Relaxed point defects in CuInCd2S4 (I-42m)

Each is one defect in a periodic cell, named by the atoms that it adds and removes. Nearby atoms may have rearranged, and its site needn't be the most stable one. Unless it was free, the lattice is the bulk crystal's, which may come from another functional.

S in place of one Cu atom (Cd12Cu5In6S25, charge +2, atomic moments summing to 0.8 μB), loosely relaxed in r2SCAN:
48
Lattice="2.8398 -8.5194 -5.7584 2.8398 8.5194 -5.7584 8.5194 -2.8398 5.7584" pbc="T T T"
S 5.595 0.032 -10.997
Cd 5.845 -2.976 -8.48
Cd 8.659 -0.196 -8.542
Cd 5.513 2.988 -8.544
S 4.154 -4.242 -7.089
S 7.211 -1.514 -6.988
S 4.193 1.525 -7.009
In 5.678 -5.718 -5.826
Cu 8.48 2.805 -5.761
Cu 8.517 -2.885 -5.677
In 5.702 0.015 -5.727
Cu 2.853 2.887 -5.727
S 4.205 -1.529 -4.505
S 7.119 -4.252 -4.445
S 9.86 -1.472 -4.436
S 7.172 1.5 -4.396
S 4.229 4.208 -4.437
S 4.097 -7.273 -4.162
S 12.907 -4.13 -4.125
Cd 2.876 -0.007 -2.994
Cd 8.513 -5.696 -2.889
Cd 5.668 -2.826 -2.899
Cd 8.53 0.022 -2.857
Cd 5.696 2.851 -2.852
Cd 11.223 -2.673 -2.725
S 9.803 -9.828 -1.603
S 1.502 -1.511 -1.56
S 6.962 -6.994 -1.367
S 4.374 -4.374 -1.363
S 7.032 -1.346 -1.356
S 4.319 1.314 -1.351
S 9.988 -4.348 -1.337
S 10.07 1.381 -1.328
S 7.04 4.399 -1.325
In 8.456 -8.496 -0.066
Cu 11.361 -5.683 -0.056
In 2.881 -2.865 -0.073
In 8.533 2.866 -0.119
In 8.495 -2.841 -0.004
Cu 5.74 0.048 -0.042
S 10.004 -7.062 1.223
S 4.33 -1.313 1.21
S 6.998 -4.359 1.266
S 10.019 -1.339 1.273
S 7.057 1.44 1.25
Cd 5.631 -2.856 2.743
Cd 8.514 -5.706 2.761
Cd 8.521 0.03 2.76

S in place of one Cd atom (Cd11Cu6In6S25, charge +2), loosely relaxed in r2SCAN:
48
Lattice="2.8398 -8.5194 -5.7584 2.8398 8.5194 -5.7584 8.5194 -2.8398 5.7584" pbc="T T T"
Cd 5.678 -2.76 -8.678
Cd 8.493 -0.016 -8.541
S 4.19 -4.145 -7.147
S 7.117 -1.467 -7.046
S 4.111 1.508 -6.971
In 5.768 -5.521 -5.858
In 11.296 -0.171 -5.858
Cu 2.891 -2.833 -5.747
Cu 8.504 -2.82 -5.737
In 5.615 0.022 -5.715
Cu 2.83 2.82 -5.682
Cu 8.511 2.826 -5.693
In 5.699 5.646 -5.72
S 4.022 -7 -4.564
S 7.18 -4.146 -4.389
S 12.834 -4.128 -4.447
S 4.187 -1.525 -4.366
S 9.858 -1.528 -4.393
S 7.154 1.463 -4.385
S 4.166 4.2 -4.39
S 2.84 -5.709 -3.423
Cd 8.54 -5.692 -2.891
Cd 2.858 0.001 -2.851
Cd 5.666 2.833 -2.865
Cd 5.641 -2.874 -2.785
Cd 11.396 -2.828 -2.802
Cd 8.509 -0.012 -2.846
Cd 11.387 2.827 -2.794
S 10.009 -10.062 -1.438
S 7.049 -7.029 -1.297
S 10.021 -4.387 -1.298
S 7.03 -1.355 -1.288
S 1.377 -1.346 -1.289
S 4.329 1.345 -1.275
S 10.017 1.341 -1.302
S 7.002 4.372 -1.34
S 4.39 -4.353 -1.186
In 8.539 -2.854 -0.019
Cu 5.707 0.004 0.033
In 8.512 2.887 -0.023
S 10.189 -7.213 1.203
S 7.098 -4.403 1.331
S 10.012 -1.383 1.343
S 4.28 -1.266 1.345
S 7.045 1.376 1.305
Cd 5.636 -2.885 2.782
Cd 8.529 0.023 2.836
Cu 8.494 -2.828 5.711

S in place of one Cd atom (Cd11Cu6In6S25, charge +1, atomic moments summing to 0.8 μB), loosely relaxed in r2SCAN:
48
Lattice="2.8398 -8.5194 -5.7584 2.8398 8.5194 -5.7584 8.5194 -2.8398 5.7584" pbc="T T T"
Cd 5.685 -2.756 -8.676
Cd 8.448 0.036 -8.576
S 4.198 -4.14 -7.153
S 7.128 -1.451 -7.054
S 4.141 1.507 -6.934
In 5.769 -5.532 -5.856
In 11.275 -0.148 -5.858
Cu 2.882 -2.815 -5.772
Cu 8.508 -2.804 -5.746
In 5.619 0.014 -5.695
Cu 2.83 2.82 -5.663
Cu 8.523 2.821 -5.666
In 5.717 5.646 -5.711
S 4.039 -7.022 -4.631
S 7.174 -4.135 -4.397
S 12.833 -4.126 -4.445
S 4.192 -1.549 -4.363
S 9.867 -1.524 -4.385
S 7.171 1.452 -4.367
S 4.176 4.203 -4.382
S 2.813 -5.72 -3.514
Cd 8.529 -5.676 -2.895
Cd 2.861 -0.011 -2.862
Cd 5.677 2.831 -2.863
Cd 5.621 -2.91 -2.759
Cd 11.427 -2.791 -2.784
Cd 8.515 -0.028 -2.829
Cd 11.417 2.792 -2.797
S 9.988 -10.053 -1.433
S 7.026 -7.014 -1.314
S 10.015 -4.359 -1.317
S 1.389 -1.369 -1.301
S 7.027 -1.369 -1.279
S 4.335 1.339 -1.288
S 10.023 1.333 -1.29
S 7.007 4.364 -1.334
S 4.378 -4.365 -1.156
In 8.537 -2.858 0.004
Cu 5.705 -0.001 0.033
In 8.518 2.884 -0.013
S 10.155 -7.189 1.144
S 7.04 1.378 1.31
S 7.116 -4.41 1.363
S 9.999 -1.38 1.366
S 4.271 -1.253 1.363
Cd 5.634 -2.88 2.786
Cd 8.514 0.024 2.854
Cu 8.491 -2.853 5.682

S in place of one In atom (Cd12Cu6In5S25, charge +1), loosely relaxed in r2SCAN:
48
Lattice="2.8398 -8.5194 -5.7584 2.8398 8.5194 -5.7584 8.5194 -2.8398 5.7584" pbc="T T T"
Cd 8.503 -0.045 -8.554
Cd 5.684 2.796 -8.556
Cd 5.737 -2.779 -8.528
S 4.213 -4.23 -7.092
S 7.281 -1.559 -6.922
S 4.153 1.526 -6.867
Cu 2.863 -2.878 -5.766
S 5.613 0.059 -5.783
In 5.663 -5.742 -5.737
Cu 8.609 -2.947 -5.738
Cu 2.873 8.499 -5.738
S 4.202 -1.421 -4.618
S 7.11 1.489 -4.608
S 4.18 -7.209 -4.366
S 7.172 -4.246 -4.43
S 12.881 -4.189 -4.389
S 9.927 -1.508 -4.402
S 4.171 4.255 -4.425
Cd 5.679 -2.811 -2.983
Cd 2.821 0.022 -2.951
Cd 8.467 -0.012 -2.96
Cd 8.529 -5.721 -2.872
Cd 5.639 2.825 -2.932
Cd 11.41 -2.842 -2.806
S 4.329 -4.26 -1.365
S 1.361 -1.325 -1.364
S 6.98 -1.333 -1.38
S 4.31 1.332 -1.373
S 9.962 1.353 -1.389
S 7.049 4.269 -1.368
S 10.034 -10.033 -1.306
S 7.053 -7.047 -1.297
S 9.999 -4.343 -1.32
In 8.567 -8.524 0.017
Cu 5.653 -5.646 -0.031
In 2.84 -2.788 0.002
In 8.456 -2.848 -0.048
Cu 5.655 0.017 -0.024
Cu 11.287 0.111 0.02
In 8.539 2.839 0.037
S 6.989 -4.335 1.327
S 9.957 -1.356 1.274
S 4.329 -1.312 1.337
S 7.023 1.331 1.309
S 10.059 -7.034 1.378
Cd 8.518 -5.66 2.871
Cd 5.669 -2.806 2.89
Cd 8.503 -0.014 2.875

Cu in place of one S atom (Cd12Cu7In6S23, charge +1), relaxed in r2SCAN:
48
Lattice="2.8398 -8.5194 -5.7584 2.8398 8.5194 -5.7584 8.5194 -2.8398 5.7584" pbc="T T T"
Cd 5.726 -2.898 -8.577
S 7.194 -1.443 -7.106
S 4.25 1.515 -7.125
S 4.213 -4.203 -7.019
Cu 2.879 2.833 -5.782
Cu 2.869 -2.826 -5.74
Cu 8.493 -2.829 -5.748
In 5.694 0.017 -5.74
In 11.344 0.006 -5.736
In 5.697 5.668 -5.734
In 5.608 -5.749 -5.584
Cu 3.902 -7.486 -4.693
S 7.163 -4.181 -4.42
S 12.845 -4.221 -4.361
S 4.202 -1.47 -4.423
S 9.846 -1.489 -4.431
S 7.177 1.523 -4.426
S 4.199 4.182 -4.436
Cd 5.652 -8.417 -2.888
Cd 2.959 -5.715 -2.913
Cd 8.551 -5.643 -2.873
Cd 5.711 -2.797 -2.867
Cd 8.513 0.028 -2.866
Cd 2.907 0.078 -2.889
Cd 11.336 -2.804 -2.849
Cd 5.676 2.848 -2.845
S 10.038 -9.975 -1.339
S 7.042 -6.997 -1.323
S 4.356 -4.312 -1.334
S 10.034 -4.324 -1.3
S 1.402 -1.324 -1.341
S 7.034 -1.315 -1.301
S 4.317 1.392 -1.263
S 10.044 1.364 -1.333
S 7.036 4.363 -1.318
Cu 11.01 5.314 -0.323
Cu 5.693 -5.653 0.01
In 8.534 -2.819 -0.001
Cu 5.685 0.037 0.009
In 8.512 2.829 -0.02
S 10.074 -7.064 1.325
S 7.043 -4.309 1.336
S 4.299 -1.275 1.323
S 10.045 -1.33 1.304
S 7.047 1.362 1.339
Cd 8.55 -5.688 2.849
Cd 5.657 -2.812 2.852
Cd 8.598 0.049 2.86

Cu in place of one S atom (Cd12Cu7In6S23, charge +3), relaxed in r2SCAN:
48
Lattice="2.8398 -8.5194 -5.7584 2.8398 8.5194 -5.7584 8.5194 -2.8398 5.7584" pbc="T T T"
Cd 5.579 -3.075 -8.862
Cu 5.311 -0.357 -8.299
Cd 8.834 -0.318 -8.286
Cd 5.381 3.165 -8.291
S 6.978 -1.518 -7.183
S 4.2 1.311 -7.17
S 4.174 -4.183 -7.072
In 6.115 -5.263 -6.105
Cu 8.516 -2.882 -5.799
Cu 2.903 -2.764 -5.769
In 5.703 0.008 -5.549
S 9.799 -1.415 -4.551
S 7.265 1.507 -4.456
S 4.257 4.114 -4.537
S 12.827 -4.133 -4.444
S 4.168 -1.482 -4.375
S 7.241 -4.088 -4.333
Cd 11.055 -2.872 -2.992
Cd 8.568 -5.728 -2.88
Cd 2.839 0.085 -2.873
Cd 5.783 2.84 -2.942
Cd 5.655 -2.775 -2.812
Cd 8.552 0.018 -2.848
S 10.036 -9.942 -1.36
S 10.078 1.4 -1.379
S 7.047 4.389 -1.388
S 7.063 -6.997 -1.298
S 10.003 -4.356 -1.307
S 4.369 -4.299 -1.269
S 1.403 -1.306 -1.329
S 7.055 -1.308 -1.32
S 4.414 1.374 -1.334
Cu 11.036 5.381 -0.374
Cu 11.336 0.024 -0.053
In 8.506 2.834 -0.098
In 8.595 -8.473 0.037
Cu 5.726 -5.652 -0.001
In 2.879 -2.763 0.044
In 8.534 -2.815 -0.012
Cu 5.778 0.066 -0.002
S 10.11 -6.985 1.309
S 7.043 -4.304 1.295
S 10.068 -1.331 1.268
S 4.369 -1.235 1.301
S 7.094 1.385 1.314
Cd 8.558 -5.595 2.827
Cd 5.736 -2.795 2.822
Cd 8.576 -0.026 2.813

Cu in place of one S atom (Cd12Cu7In6S23, charge -1), relaxed in r2SCAN:
48
Lattice="2.8398 -8.5194 -5.7584 2.8398 8.5194 -5.7584 8.5194 -2.8398 5.7584" pbc="T T T"
Cd 5.786 -2.726 -8.643
Cd 8.135 0.355 -8.495
Cd 6.03 2.417 -8.522
S 4.192 -3.974 -7.19
S 7.233 -1.522 -6.964
S 4.164 1.482 -6.975
In 5.512 -5.811 -5.913
Cu 8.556 -2.917 -5.688
In 5.664 -0.059 -5.709
In 11.4 0.025 -5.656
Cu 3.988 -7.424 -4.818
S 7.124 -4.271 -4.494
S 7.214 1.467 -4.46
S 4.209 4.254 -4.457
S 12.822 -4.157 -4.445
S 4.167 -1.533 -4.383
S 9.893 -1.511 -4.381
Cd 5.763 2.902 -2.961
Cd 8.486 -5.67 -2.908
Cd 5.724 -2.913 -2.904
Cd 8.497 -0.017 -2.852
Cd 2.931 0.093 -2.879
Cd 11.365 -2.834 -2.787
S 10.016 -9.916 -1.371
S 1.394 -1.317 -1.369
S 4.503 1.392 -1.445
S 7.07 4.394 -1.359
S 7.095 -7.021 -1.261
S 9.984 -4.362 -1.287
S 4.348 -4.309 -1.274
S 7.003 -1.37 -1.297
S 10.022 1.367 -1.342
Cu 11.001 5.367 -0.405
Cu 5.73 -5.646 0.027
In 2.899 -2.766 0.032
In 8.52 -2.838 0.024
Cu 5.629 0.002 0.007
Cu 11.347 0.049 0.023
In 8.496 2.846 -0.031
Cu 11.326 -5.719 0.056
S 10.01 -1.322 1.337
S 7.024 1.355 1.297
S 7.047 -4.309 1.409
S 4.172 -1.134 1.421
S 10.201 -7.2 1.464
Cd 8.628 -5.752 2.836
Cd 5.619 -2.69 2.813
Cd 8.597 0.124 2.879

Cu in place of one S atom (Cd12Cu7In6S23, charge -3), loosely relaxed in r2SCAN:
48
Lattice="2.8398 -8.5194 -5.7584 2.8398 8.5194 -5.7584 8.5194 -2.8398 5.7584" pbc="T T T"
S 5.154 -0.639 -10.102
Cd 5.741 -2.645 -8.625
Cd 6.101 2.524 -8.284
Cd 8.205 0.476 -8.21
S 4.206 -4.104 -7.227
S 4.11 1.46 -6.957
S 7.235 -1.535 -6.864
In 5.274 -6.048 -5.826
In 5.632 -0.054 -5.702
In 5.563 5.795 -5.673
Cu 8.474 -3.046 -5.625
In 11.463 -0.132 -5.621
Cu 8.524 2.863 -5.613
S 7.016 -4.416 -4.469
Cu 3.87 -7.556 -4.415
S 4.148 -1.607 -4.444
S 7.145 1.455 -4.383
S 4.107 4.222 -4.421
S 9.895 -1.608 -4.338
Cd 2.887 0.036 -2.994
Cd 11.346 2.583 -2.975
Cd 8.28 5.777 -2.974
Cd 8.498 -5.789 -2.934
Cd 5.68 -2.986 -2.924
Cd 11.553 -3.005 -2.934
Cd 5.67 2.901 -2.855
Cd 8.537 -0.023 -2.804
S 1.395 -1.478 -1.603
S 9.925 -9.941 -1.544
S 4.334 1.318 -1.44
S 10.001 -4.386 -1.342
S 6.964 -1.436 -1.347
S 9.912 1.415 -1.295
S 7.005 4.366 -1.347
S 7.202 -6.99 -1.055
S 4.349 -4.194 -1.102
Cu 5.47 -0.159 -0.054
Cu 11.304 -5.831 -0.008
In 8.498 -2.894 -0.022
Cu 11.265 0.067 -0.029
In 8.564 3.11 0.492
S 6.796 1.174 1.224
S 9.949 -1.349 1.286
S 7.036 -4.288 1.438
S 10.235 -7.297 1.469
S 3.989 -1.115 1.453
Cd 8.479 0.177 2.749
Cu 8.647 -2.742 5.073

Cu in place of one S atom (Cd12Cu7In6S23, charge +2, atomic moments summing to 0.6 μB), loosely relaxed in r2SCAN:
48
Lattice="2.8398 -8.5194 -5.7584 2.8398 8.5194 -5.7584 8.5194 -2.8398 5.7584" pbc="T T T"
Cd 5.673 -3.105 -8.678
Cu 5.427 -0.272 -8.288
S 7.082 -1.432 -7.185
S 4.246 1.393 -7.201
S 4.201 -4.239 -7.028
Cu 8.571 -2.878 -5.762
Cu 2.905 -2.798 -5.812
In 5.706 0.035 -5.551
In 5.586 -5.791 -5.54
S 7.19 -4.127 -4.471
S 9.816 -1.406 -4.524
S 4.259 4.134 -4.514
S 12.893 -4.176 -4.387
S 4.174 -1.485 -4.408
S 7.216 1.568 -4.416
Cd 11.132 -2.854 -2.984
Cd 8.543 -5.624 -2.947
Cd 5.736 -2.803 -2.887
Cd 2.891 0.09 -2.861
Cd 8.538 0.052 -2.861
Cd 5.874 -8.591 -2.772
Cd 2.76 -5.47 -2.757
Cd 5.684 2.856 -2.822
S 10.038 -9.964 -1.378
S 1.393 -1.318 -1.357
S 10.075 1.408 -1.38
S 7.085 4.383 -1.365
S 7.067 -6.959 -1.341
S 4.392 -4.293 -1.316
S 10.017 -4.336 -1.327
S 7.059 -1.305 -1.339
S 4.331 1.399 -1.27
Cu 11.05 5.381 -0.34
In 8.533 2.838 -0.061
In 8.565 -8.483 -0.027
Cu 5.72 -5.648 -0.003
In 2.867 -2.795 -0.002
In 8.545 -2.801 -0.024
Cu 11.331 0.049 -0.025
Cu 5.751 0.076 -0.046
S 10.086 -7.004 1.272
S 7.051 -4.295 1.289
S 4.359 -1.255 1.264
S 10.069 -1.329 1.278
S 7.08 1.387 1.308
Cd 8.563 -5.622 2.807
Cd 5.709 -2.794 2.806
Cd 8.593 0.034 2.832

Cu in place of one Cd atom (Cd11Cu7In6S24, charge -1), relaxed in r2SCAN:
48
Lattice="2.8398 -8.5194 -5.7584 2.8398 8.5194 -5.7584 8.5194 -2.8398 5.7584" pbc="T T T"
Cd 5.689 -2.842 -8.63
S 4.311 1.613 -7.218
S 4.186 -4.186 -7.076
S 7.165 -1.473 -7.082
Cu 8.518 -2.821 -5.76
In 5.64 0.067 -5.815
Cu 2.898 2.8 -5.817
Cu 2.869 -8.456 -5.701
In 5.612 -5.71 -5.692
Cu 2.806 -2.874 -5.693
S 7.167 -4.182 -4.437
S 12.852 -4.181 -4.424
S 4.194 -1.472 -4.448
S 9.886 -1.495 -4.433
S 7.171 1.503 -4.441
S 4.181 4.179 -4.445
S 4.075 -7.062 -4.303
Cd 5.634 -8.478 -2.909
Cu 2.849 -5.678 -2.888
Cd 8.517 -5.674 -2.869
Cd 5.613 -2.898 -2.861
Cd 2.83 -0.016 -2.87
Cd 8.509 -0.009 -2.892
Cd 5.663 2.827 -2.874
Cd 11.408 -2.785 -2.832
S 4.221 -4.452 -1.447
S 10.014 -10.012 -1.328
S 7.047 -7.048 -1.316
S 10.03 -4.334 -1.317
S 7.008 -1.368 -1.341
S 1.328 -1.344 -1.306
S 10.013 1.337 -1.333
S 4.303 1.353 -1.304
S 7.025 4.329 -1.325
Cu 5.65 -5.65 -0.054
In 2.868 -2.9 -0.07
In 8.513 -2.848 -0.003
Cu 5.661 -0.019 0.003
In 8.533 2.839 0.003
In 8.586 -8.482 0.058
S 7.025 -4.351 1.32
S 4.297 -1.369 1.32
S 10.024 -1.35 1.303
S 7.022 1.339 1.319
S 10.126 -7.131 1.45
Cd 8.574 -5.72 2.851
Cd 5.68 -2.833 2.874
Cd 8.534 -0.005 2.879

Cu in place of one In atom (Cd12Cu7In5S24, charge -2), relaxed in r2SCAN:
48
Lattice="2.8398 -8.5194 -5.7584 2.8398 8.5194 -5.7584 8.5194 -2.8398 5.7584" pbc="T T T"
Cu 5.693 -0.006 -11.499
Cd 5.757 -2.764 -8.549
Cd 8.433 -0.069 -8.548
Cd 5.617 2.776 -8.542
S 4.182 -4.191 -7.087
S 7.086 -1.406 -6.961
S 4.278 1.409 -6.97
In 5.676 -5.682 -5.754
Cu 8.491 -2.8 -5.799
Cu 5.683 0.012 -5.761
Cu 2.887 2.806 -5.795
In 5.675 5.669 -5.754
Cu 2.877 -2.795 -5.709
In 11.345 -0.005 -5.734
Cu 8.471 2.809 -5.726
S 4.281 -1.398 -4.558
S 7.083 1.412 -4.549
S 4.19 -7.164 -4.411
S 7.175 -4.187 -4.436
S 12.845 -4.194 -4.415
S 9.88 -1.516 -4.412
S 4.162 4.209 -4.423
Cd 5.6 -2.767 -2.968
Cd 2.924 -0.074 -2.967
Cd 8.441 0.061 -2.973
Cd 5.73 2.766 -2.975
Cd 8.508 -5.676 -2.876
Cd 11.365 2.823 -2.875
Cd 8.494 5.669 -2.882
Cd 11.434 -2.763 -2.79
S 10.002 -10.022 -1.325
S 7.028 -7.033 -1.325
S 4.344 -4.305 -1.341
S 10.009 -4.341 -1.329
S 7.028 -1.358 -1.349
S 1.364 -1.338 -1.343
S 9.997 1.324 -1.339
S 4.317 1.355 -1.346
S 7.005 4.308 -1.337
In 8.52 -2.835 -0.013
Cu 5.674 -0.001 -0.023
In 8.532 2.845 -0.007
S 10.03 -7.041 1.33
S 7.024 -4.336 1.322
S 10.012 -1.351 1.326
S 4.313 -1.328 1.334
S 7.026 1.343 1.32
Cd 8.532 -0.009 2.882

Cu in place of one In atom (Cd12Cu7In5S24, charge -1, atomic moments summing to 0.9 μB), relaxed in r2SCAN:
48
Lattice="2.8398 -8.5194 -5.7584 2.8398 8.5194 -5.7584 8.5194 -2.8398 5.7584" pbc="T T T"
Cd 5.729 -2.769 -8.562
Cd 8.461 -0.038 -8.574
Cd 5.636 2.78 -8.558
S 4.184 -4.184 -7.083
S 7.085 -1.372 -6.982
S 4.279 1.377 -6.995
In 5.676 -5.683 -5.756
Cu 8.476 -2.778 -5.802
Cu 2.908 2.785 -5.793
In 5.674 5.674 -5.759
Cu 2.858 -8.518 -5.748
Cu 2.883 -2.789 -5.703
Cu 5.689 0.016 -5.742
In 11.362 0.004 -5.747
Cu 8.471 2.802 -5.73
S 4.268 -1.386 -4.542
S 7.111 1.396 -4.531
S 4.19 -7.164 -4.416
S 7.164 -4.175 -4.437
S 12.851 -4.19 -4.431
S 9.889 -1.508 -4.421
S 4.171 4.202 -4.413
Cd 5.722 2.756 -2.959
Cd 8.512 -5.674 -2.886
Cd 5.603 -2.768 -2.949
Cd 2.899 -0.06 -2.944
Cd 8.46 0.032 -2.943
Cd 11.367 2.825 -2.88
Cd 8.498 5.677 -2.882
Cd 11.411 -2.8 -2.816
S 10.007 -10.02 -1.33
S 7.035 -7.024 -1.325
S 4.338 -4.309 -1.337
S 10.003 -4.344 -1.326
S 7.021 -1.358 -1.338
S 1.357 -1.343 -1.342
S 10.014 1.312 -1.331
S 4.315 1.35 -1.342
S 6.99 4.321 -1.338
In 8.508 -2.844 -0.011
Cu 5.666 -0.004 -0.017
In 8.526 2.841 -0.002
S 10.038 -7.042 1.337
S 7.014 -4.344 1.328
S 10.007 -1.353 1.323
S 4.308 -1.333 1.337
S 7.023 1.342 1.315
Cd 8.528 0 2.881

Cd in place of one S atom (Cd13Cu6In6S23, charge +2), relaxed in r2SCAN:
48
Lattice="2.8398 -8.5194 -5.7584 2.8398 8.5194 -5.7584 8.5194 -2.8398 5.7584" pbc="T T T"
Cd 5.686 -2.873 -8.664
Cd 8.698 -0.135 -8.402
Cd 5.556 3.023 -8.412
S 4.182 -4.171 -7.067
S 7.137 -1.526 -7.071
S 4.182 1.45 -7.084
In 5.832 -5.534 -5.825
Cu 2.874 -2.808 -5.744
Cu 8.545 -2.826 -5.736
In 5.69 0.002 -5.717
In 11.371 0.002 -5.703
In 5.683 5.683 -5.711
Cd 3.909 -7.43 -4.643
S 4.188 4.172 -4.451
S 12.804 -4.216 -4.412
S 7.222 -4.132 -4.378
S 4.195 -1.484 -4.415
S 9.857 -1.475 -4.425
S 7.196 1.5 -4.448
Cd 8.571 -5.672 -2.866
Cd 5.69 -2.786 -2.855
Cd 11.3 -2.841 -2.866
Cd 8.51 0.018 -2.862
Cd 2.875 0.063 -2.913
Cd 5.714 2.846 -2.906
S 10.017 -9.971 -1.357
S 1.399 -1.34 -1.357
S 7.076 -6.986 -1.279
S 4.382 -4.29 -1.274
S 10.025 -4.336 -1.296
S 7.037 -1.324 -1.306
S 4.364 1.361 -1.314
S 10.037 1.362 -1.347
S 7.025 4.356 -1.344
Cu 10.951 5.26 -0.414
In 8.486 2.808 -0.054
Cu 5.708 -5.662 0.03
In 8.534 -2.82 -0.007
Cu 5.712 0.027 0.005
Cu 11.371 0.001 -0.029
S 10.079 -7.03 1.321
S 7.041 -4.304 1.326
S 4.317 -1.269 1.31
S 10.037 -1.327 1.299
S 7.038 1.359 1.329
Cd 8.514 -5.677 2.839
Cd 5.662 -2.834 2.838
Cd 8.573 0.026 2.835

Cd in place of one S atom (Cd13Cu6In6S23, charge +4), relaxed in r2SCAN:
48
Lattice="2.8398 -8.5194 -5.7584 2.8398 8.5194 -5.7584 8.5194 -2.8398 5.7584" pbc="T T T"
Cd 5.812 0.17 -8.971
Cd 5.523 -3.129 -8.819
Cd 8.934 -0.309 -8.237
Cd 5.377 3.281 -8.223
S 6.977 -1.51 -7.225
S 4.195 1.317 -7.197
S 4.155 -4.223 -7.019
In 6.105 -5.31 -6.08
Cu 8.492 -2.828 -5.85
Cu 2.876 -2.796 -5.731
In 5.662 -0.035 -5.564
S 9.815 -1.431 -4.572
S 7.23 1.475 -4.483
S 4.219 4.12 -4.544
S 12.682 -4.273 -4.425
S 7.244 -4.054 -4.366
S 4.142 -1.501 -4.357
Cd 11.002 -2.897 -2.962
Cd 5.74 2.816 -2.982
Cd 8.565 -5.693 -2.897
Cd 8.538 -0.01 -2.894
Cd 5.658 -2.781 -2.806
Cd 2.824 0.08 -2.849
S 10.058 1.37 -1.41
S 7.006 4.362 -1.417
S 10.07 -9.955 -1.295
S 7.09 -6.959 -1.269
S 9.993 -4.378 -1.272
S 1.39 -1.272 -1.25
S 7.064 -1.312 -1.326
S 4.426 1.347 -1.321
S 4.395 -4.277 -1.214
In 8.399 2.727 -0.187
Cu 11.022 5.369 -0.204
Cu 11.359 -0.024 -0.108
Cu 5.732 -5.658 0.045
In 8.523 -2.818 -0.002
Cu 5.775 0.017 0.018
In 8.606 -8.455 0.057
In 2.88 -2.761 0.089
S 7.042 -4.296 1.324
S 4.39 -1.263 1.341
S 10.082 -1.336 1.261
S 7.067 1.342 1.341
S 10.082 -6.966 1.356
Cd 8.588 -0.047 2.828
Cd 8.547 -5.559 2.873
Cd 5.759 -2.807 2.877

Cd in place of one S atom (Cd13Cu6In6S23, charge -2), relaxed in r2SCAN:
48
Lattice="2.8398 -8.5194 -5.7584 2.8398 8.5194 -5.7584 8.5194 -2.8398 5.7584" pbc="T T T"
Cd 5.755 -2.702 -8.728
Cd 8.267 0.292 -8.217
S 4.143 -3.942 -7.262
S 4.28 1.543 -7.126
S 7.159 -1.599 -6.914
Cu 2.834 -2.876 -5.681
Cu 8.645 -2.894 -5.72
In 5.629 -0.019 -5.743
In 5.352 -5.483 -5.539
Cd 4.154 -7.9 -4.837
S 12.738 -4.224 -4.55
S 4.18 4.238 -4.485
S 7.266 -4.088 -4.362
S 4.153 -1.47 -4.363
S 9.943 -1.485 -4.415
S 7.162 1.495 -4.447
Cd 8.49 -0.033 -2.907
Cd 5.61 2.826 -2.903
Cd 3.601 -5.996 -2.755
Cd 8.517 -5.643 -2.848
Cd 5.699 -2.834 -2.837
Cd 11.417 -2.831 -2.828
Cd 2.857 0.118 -2.83
S 1.293 -1.488 -1.603
S 9.986 -10.007 -1.483
S 9.999 1.344 -1.399
S 7.027 4.329 -1.402
S 10.027 -4.298 -1.263
S 6.988 -1.273 -1.261
S 4.264 1.488 -1.286
S 7.187 -6.966 -1.127
S 4.369 -4.137 -1.129
Cu 10.956 5.258 -0.543
Cu 11.398 0.026 -0.09
In 8.428 2.764 -0.056
In 8.507 -2.792 0.014
Cu 5.521 0.045 -0.002
In 8.683 -8.546 0.067
Cu 5.701 -5.601 0.089
In 2.788 -2.635 0.062
S 10.035 -1.286 1.287
S 6.944 1.328 1.319
S 10.342 -7.314 1.418
S 7.088 -4.304 1.392
S 4.173 -1.112 1.487
Cd 8.632 -5.946 2.648
Cd 5.577 -2.779 2.766
Cd 8.573 0.093 2.849

Cd in place of one S atom (Cd13Cu6In6S23, charge -4), relaxed in r2SCAN:
48
Lattice="2.8398 -8.5194 -5.7584 2.8398 8.5194 -5.7584 8.5194 -2.8398 5.7584" pbc="T T T"
Cd 6.316 0.629 -9.958
Cd 5.757 -2.795 -8.494
S 7.333 -1.409 -7.064
S 4.289 -4.172 -7.006
S 4.211 1.645 -6.993
Cu 8.603 -2.777 -5.782
Cu 2.949 -2.73 -5.848
In 5.75 0.059 -5.836
Cu 2.812 2.874 -5.689
In 5.452 -5.909 -5.059
S 9.996 -1.44 -4.473
S 12.679 -4.415 -4.434
S 7.309 -4.051 -4.408
S 4.254 -1.41 -4.44
S 7.198 1.552 -4.421
S 4.152 4.234 -4.395
Cd 5.878 -8.444 -3.218
Cd 2.902 -5.525 -3.148
Cd 8.55 -0.031 -2.974
Cd 8.523 -5.583 -2.853
Cd 5.703 -2.859 -2.893
Cd 11.541 -2.683 -2.892
Cd 2.919 0.073 -2.852
Cd 5.572 2.792 -2.863
Cd 11.293 2.88 -2.849
Cd 8.646 5.567 -2.807
S 7.015 -7.003 -1.39
S 4.304 -4.31 -1.361
S 10.094 -4.204 -1.383
S 1.338 -1.312 -1.388
S 7.083 -1.323 -1.363
S 7.002 4.311 -1.358
S 10.069 -10.017 -1.325
S 9.983 1.31 -1.343
S 4.289 1.401 -1.249
Cu 10.861 5.146 -0.403
Cu 5.641 -5.68 -0.097
Cu 5.658 0.008 -0.095
In 8.619 -8.367 -0.034
In 2.883 -2.768 0.048
In 8.546 -2.822 0.001
In 8.338 2.675 -0.017
S 7.022 -4.372 1.226
S 9.985 -6.714 1.27
S 4.635 -1.484 1.322
S 9.99 -1.32 1.367
S 6.94 1.239 1.415
Cd 8.617 0.095 2.988
